Relaxed surfaces of MgTa2B6 (P6/mmm)

Miller indices refer to the conventional cell with roughly a = 3.0 Å, c = 10.3 Å. A slab's termination, or an adsorbate's site, needn't be the most stable one. Unless it was free, the lattice is the bulk crystal's, which may come from another functional.

A (0001) slab (12 B, 2 Mg and 4 Ta atoms), relaxed in r2SCAN:
18
Lattice="3.0559 0 0 0 5.2929 0 0 0 25.2262" pbc="T T F"
Mg 0 0 7.553
B 1.528 0.898 9.267
B 0 1.774 9.274
B 0 3.519 9.274
B 1.528 4.395 9.267
Ta 0 0 10.954
Ta 1.528 2.646 10.952
B 1.528 0.883 12.608
B 0 1.763 12.618
B 0 3.53 12.618
B 1.528 4.41 12.608
Ta 0 0 14.274
Ta 1.528 2.646 14.272
B 1.528 0.873 15.953
B 0 1.748 15.959
B 0 3.545 15.959
B 1.528 4.42 15.953
Mg 1.528 2.646 17.673

A (0001) slab with H added as an adsorbate (24 B, 1 H, 4 Mg and 8 Ta atoms), relaxed in r2SCAN with the first 22 atoms held:
37
Lattice="3.0559 5.2929 0 -3.0559 5.2929 0 0 0 25.2262" pbc="T T F"
Mg 0 0 6.303
Mg 0 5.293 6.303
B 0 1.774 8.024
B 0 3.519 8.024
B -1.528 4.395 8.017
B 1.528 4.395 8.017
B -1.528 6.191 8.017
B 1.528 6.191 8.017
B 0 7.067 8.024
B 0 8.812 8.024
Ta 0 0 9.704
Ta -1.528 2.646 9.702
Ta 1.528 2.646 9.702
Ta 0 5.293 9.704
B 0 1.763 11.368
B 0 3.53 11.368
B -1.528 4.41 11.358
B 1.528 4.41 11.358
B -1.528 6.176 11.358
B 1.528 6.176 11.358
B 0 7.056 11.368
B 0 8.823 11.368
Ta -1.509 7.939 13.022
Ta 1.509 7.939 13.022
Ta 0 5.301 13.051
Ta 0 10.577 13.051
B 0 1.755 14.687
B 0 3.538 14.687
B -1.524 4.417 14.728
B 1.524 4.417 14.728
B -1.531 6.169 14.728
B 1.532 6.168 14.728
B 0 7.047 14.755
B 0 8.832 14.755
Mg -1.434 2.647 16.423
Mg 1.434 2.647 16.423
H 0 2.647 17.675

A (0001) slab with H added as an adsorbate (24 B, 1 H, 4 Mg and 8 Ta atoms), relaxed in r2SCAN with the first 22 atoms held:
37
Lattice="3.0559 5.2929 0 -3.0559 5.2929 0 0 0 25.2262" pbc="T T F"
Mg 0 0 6.303
Mg 0 5.293 6.303
B 0 1.774 8.024
B 0 3.519 8.024
B -1.528 4.395 8.017
B 1.528 4.395 8.017
B -1.528 6.191 8.017
B 1.528 6.191 8.017
B 0 7.067 8.024
B 0 8.812 8.024
Ta 0 0 9.704
Ta -1.528 2.646 9.702
Ta 1.528 2.646 9.702
Ta 0 5.293 9.704
B 0 1.763 11.368
B 0 3.53 11.368
B -1.528 4.41 11.358
B 1.528 4.41 11.358
B -1.528 6.176 11.358
B 1.528 6.176 11.358
B 0 7.056 11.368
B 0 8.823 11.368
Ta 0 0 13.05
Ta -1.528 2.646 13.041
Ta 1.528 2.646 13.011
Ta 0 5.293 13.05
B 0 1.752 14.729
B 0 3.541 14.729
B -1.528 4.421 14.734
B 1.528 4.417 14.709
B -1.528 6.169 14.709
B 1.528 6.165 14.734
B 0 7.045 14.729
B 0 8.834 14.729
Mg -1.528 2.646 16.371
Mg 1.528 2.646 16.414
H 1.528 2.647 18.148

A (0001) slab with N added as an adsorbate (24 B, 4 Mg, 1 N and 8 Ta atoms), relaxed in r2SCAN with the first 22 atoms held:
37
Lattice="3.0559 5.2929 0 -3.0559 5.2929 0 0 0 25.2262" pbc="T T F"
Mg 0 0 6.303
Mg 0 5.293 6.303
B 0 1.774 8.024
B 0 3.519 8.024
B -1.528 4.395 8.017
B 1.528 4.395 8.017
B -1.528 6.191 8.017
B 1.528 6.191 8.017
B 0 7.067 8.024
B 0 8.812 8.024
Ta 0 0 9.704
Ta -1.528 2.646 9.702
Ta 1.528 2.646 9.702
Ta 0 5.293 9.704
B 0 1.763 11.368
B 0 3.53 11.368
B -1.528 4.41 11.358
B 1.528 4.41 11.358
B -1.528 6.176 11.358
B 1.528 6.176 11.358
B 0 7.056 11.368
B 0 8.823 11.368
Ta -3.045 5.3 13.036
Ta 0.004 5.283 13.003
Ta -1.522 7.941 13.011
Ta 1.504 7.944 13.02
B 0.012 3.572 14.647
B 1.499 6.147 14.59
B 0.006 1.756 14.731
B -1.512 4.394 14.685
B 1.548 4.413 14.714
B 0.015 7.048 14.686
B 0.017 8.83 14.699
B -1.537 6.135 15.056
N 0.618 1.407 16.122
Mg -1.282 2.312 16.5
Mg -1.194 8.243 16.565

A (0001) slab with N added as an adsorbate (24 B, 4 Mg, 1 N and 8 Ta atoms), relaxed in r2SCAN with the first 22 atoms held:
37
Lattice="3.0559 5.2929 0 -3.0559 5.2929 0 0 0 25.2262" pbc="T T F"
Mg 0 0 6.303
Mg 0 5.293 6.303
B 0 1.774 8.024
B 0 3.519 8.024
B -1.528 4.395 8.017
B 1.528 4.395 8.017
B -1.528 6.191 8.017
B 1.528 6.191 8.017
B 0 7.067 8.024
B 0 8.812 8.024
Ta 0 0 9.704
Ta -1.528 2.646 9.702
Ta 1.528 2.646 9.702
Ta 0 5.293 9.704
B 0 1.763 11.368
B 0 3.53 11.368
B -1.528 4.41 11.358
B 1.528 4.41 11.358
B -1.528 6.176 11.358
B 1.528 6.176 11.358
B 0 7.056 11.368
B 0 8.823 11.368
Ta 0 0.015 13.023
Ta -1.517 2.631 13.027
Ta 1.517 2.631 13.027
Ta 0 5.295 13.006
B 0 3.622 14.569
B -1.513 6.128 14.645
B 1.513 6.128 14.645
B -1.509 4.392 14.666
B 1.509 4.392 14.666
B 0 7.021 14.723
B 0 8.814 14.687
B 0 1.106 15.555
Mg -1.534 2.708 16.318
Mg 1.534 2.708 16.318
N 0 1.586 16.847

A (0001) slab (24 B, 4 Mg and 8 Ta atoms), relaxed in r2SCAN with the first 22 atoms held:
36
Lattice="3.0559 5.2929 0 -3.0559 5.2929 0 0 0 25.2262" pbc="T T F"
Mg 0 0 6.303
Mg 0 5.293 6.303
B 0 1.774 8.024
B 0 3.519 8.024
B -1.528 4.395 8.017
B 1.528 4.395 8.017
B -1.528 6.191 8.017
B 1.528 6.191 8.017
B 0 7.067 8.024
B 0 8.812 8.024
Ta 0 0 9.704
Ta -1.528 2.646 9.702
Ta 1.528 2.646 9.702
Ta 0 5.293 9.704
B 0 1.763 11.368
B 0 3.53 11.368
B -1.528 4.41 11.358
B 1.528 4.41 11.358
B -1.528 6.176 11.358
B 1.528 6.176 11.358
B 0 7.056 11.368
B 0 8.823 11.368
Ta 1.527 2.646 13.023
Ta -0.002 5.292 13.029
Ta 3.055 5.291 13.029
Ta 1.527 7.938 13.023
B -0.003 1.746 14.713
B -0.003 3.542 14.714
B -1.531 4.416 14.705
B 1.525 4.417 14.707
B -1.531 6.164 14.707
B 1.525 6.163 14.707
B -0.002 7.039 14.713
B -0.003 8.835 14.712
Mg 1.524 2.643 16.431
Mg 1.522 7.937 16.437
